Relaxed surfaces of TaOs8Ti (Pm)

Miller indices refer to the conventional cell with roughly a = 4.8 Å, b = 4.4 Å, c = 7.3 Å, beta = 109.1°. A slab's termination, or an adsorbate's site, needn't be the most stable one. Unless it was free, the lattice is the bulk crystal's, which may come from another functional.

A (010) slab (24 Os, 3 Ta and 3 Ti atoms), relaxed in r2SCAN with the first 10 atoms held:
30
Lattice="4.8117 0 0 2.3272 6.8897 0 0 0 25.8843" pbc="T T F"
Os 2.363 1.418 11.844
Os 4.759 2.79 11.844
Os 2.393 4.048 11.844
Os 4.688 5.439 11.844
Ta 7.071 6.865 11.844
Os 3.124 0.042 14.041
Os 0.796 1.421 14.041
Os 3.214 2.721 14.041
Ti 5.689 4.19 14.041
Os 3.201 5.515 14.041
Ta 4.777 0.008 7.467
Os 2.388 1.433 7.533
Os 4.793 2.825 7.513
Os 4.732 5.445 7.519
Os 2.387 4.063 7.553
Os 3.154 0.038 9.609
Os 0.816 1.387 9.598
Os 3.219 2.725 9.604
Ti 5.635 4.165 9.61
Os 3.185 5.53 9.594
Ta 7.081 6.864 16.216
Os 2.351 1.411 16.279
Os 4.748 2.797 16.303
Os 2.383 4.06 16.272
Os 4.71 5.438 16.313
Os 3.148 0.047 18.335
Os 3.182 2.696 18.345
Os 0.756 1.315 18.362
Os 3.164 5.547 18.354
Ti 5.623 4.107 18.479

A (102) slab (40 Os, 5 Ta and 5 Ti atoms), relaxed in r2SCAN with the first 20 atoms held:
50
Lattice="4.3937 0 0 0 13.9308 0 0 0 25.2454" pbc="T T F"
Os 0 2.77 10.541
Os 0 5.645 10.577
Ta 0 13.884 10.58
Os 0 8.323 10.654
Os 0 11.101 10.656
Os 2.197 2.694 12.216
Os 2.197 11.196 12.209
Os 2.197 5.622 12.252
Ti 2.197 8.439 12.33
Os 2.197 13.92 12.263
Os 0 6.952 12.921
Os 0 1.353 13.036
Ta 0 4.135 12.96
Os 0 9.827 12.957
Os 0 12.505 13.033
Os 2.197 1.448 14.589
Os 2.197 4.172 14.643
Os 2.197 6.876 14.596
Os 2.197 9.804 14.632
Ti 2.197 12.621 14.71
Ti 2.197 0.075 7.533
Os 2.197 2.903 7.643
Os 2.197 8.281 7.569
Os 2.197 11.153 7.581
Os 2.197 5.546 7.671
Ta 0 9.691 8.215
Os 0 12.527 8.172
Os 0 1.428 8.251
Os 0 4.192 8.294
Os 0 6.915 8.279
Os 2.197 1.37 9.827
Os 2.197 7.029 9.836
Os 2.197 12.483 9.817
Os 2.197 9.734 9.864
Ti 2.197 4.226 9.952
Ta 0 8.325 15.313
Os 0 0.066 15.376
Os 0 2.771 15.431
Os 0 5.515 15.414
Os 0 11.201 15.361
Os 2.197 11.074 16.946
Os 2.197 0.077 17.039
Os 2.197 5.605 16.951
Os 2.197 8.347 16.981
Ti 2.197 2.887 17.106
Os 0 1.433 17.623
Os 0 4.231 17.643
Os 0 6.963 17.615
Ta 0 12.476 17.649
Os 0 9.632 17.651

A (10-1) slab (24 Os, 3 Ta and 3 Ti atoms), relaxed in r2SCAN with the first 10 atoms held:
30
Lattice="4.3937 0 0 0 7.2722 0 0 0 27.9059" pbc="T T F"
Os 0 3.106 12.009
Ti 2.197 1.482 12.441
Ta 0 5.777 12.895
Os 2.197 4.132 13.251
Os 0 1.131 13.923
Os 2.197 6.755 14.219
Os 0 3.632 14.736
Os 2.197 2.126 15.125
Os 0 6.352 15.653
Os 2.197 4.693 15.897
Os 0 4.644 7.642
Ti 2.197 3.115 7.922
Ta 0 0.019 8.427
Os 2.197 5.677 8.749
Os 0 2.641 9.357
Os 2.197 1.032 9.61
Os 0 5.189 10.198
Os 2.197 3.689 10.557
Os 0 0.588 11.102
Os 2.197 6.267 11.346
Os 0 1.581 16.576
Ti 2.197 7.268 16.973
Ta 0 4.251 17.468
Os 2.197 2.631 17.764
Os 0 6.843 18.549
Os 2.197 5.253 18.893
Os 0 2.058 19.286
Os 2.197 0.622 19.488
Os 0 4.562 20.093
Os 2.197 3.148 20.285
